Relaxed surfaces of Ti2TaMoC4 (I-4m2)

Miller indices refer to the conventional cell with roughly a = 4.4 Å, c = 8.7 Å. A slab's termination, or an adsorbate's site, needn't be the most stable one. Unless it was free, the lattice is the bulk crystal's, which may come from another functional.

A (001) slab (12 C, 3 Mo, 3 Ta and 6 Ti atoms), relaxed in r2SCAN with the first 8 atoms held:
24
Lattice="4.3606 0 0 0 4.3606 0 0 0 25.9039" pbc="T T F"
Ti 2.18 0 11.844
Mo 0 2.18 11.844
C 2.18 2.18 11.825
C 0 0 11.863
Ti 0 0 14.032
C 2.18 0 13.985
Ta 2.18 2.18 14.032
C 0 2.18 14.079
C 0 0 7.427
C 2.18 2.18 7.461
Mo 2.18 0 7.636
Ti 0 2.18 7.568
C 0 2.18 9.6
Ta 0 0 9.687
C 2.18 0 9.686
Ti 2.18 2.18 9.69
C 0 0 16.236
Mo 2.18 0 16.193
Ti 0 2.18 16.185
C 2.18 2.18 16.249
Ta 0 0 18.297
Ti 2.18 2.18 18.309
C 0 2.18 18.39
C 2.18 0 18.514

A (100) slab (20 C, 5 Mo, 5 Ta and 10 Ti atoms), relaxed in r2SCAN:
40
Lattice="4.3606 0 0 0 8.7506 0 0 0 23.6211" pbc="T T F"
C 2.18 0.009 7.425
C 0 2.174 7.408
C 2.18 4.359 7.421
C 0 6.572 7.406
Ti 0 0.002 7.532
Ti 2.18 2.18 7.535
Ta 0 4.378 7.563
Mo 2.18 6.571 7.632
C 2.18 2.207 9.602
C 0 4.406 9.603
C 2.18 6.548 9.623
C 0 8.713 9.616
Ta 2.18 0.028 9.663
Mo 0 2.149 9.657
Ti 2.18 4.344 9.672
Ti 0 6.605 9.659
Ti 0 0.018 11.811
C 2.18 0.052 11.811
C 0 2.173 11.811
Ti 2.18 2.193 11.811
C 2.18 4.326 11.811
Ta 0 4.379 11.811
C 0 6.579 11.811
Mo 2.18 6.552 11.811
Ti 2.18 4.344 13.949
Ta 2.18 0.028 13.958
Mo 0 2.149 13.964
C 2.18 2.207 14.019
C 0 4.406 14.019
C 2.18 6.548 13.998
Ti 0 6.605 13.962
C 0 8.713 14.005
Mo 2.18 6.571 15.989
Ti 0 0.002 16.089
Ti 2.18 2.18 16.086
Ta 0 4.378 16.058
C 2.18 0.009 16.196
C 0 2.174 16.213
C 2.18 4.359 16.2
C 0 6.572 16.215
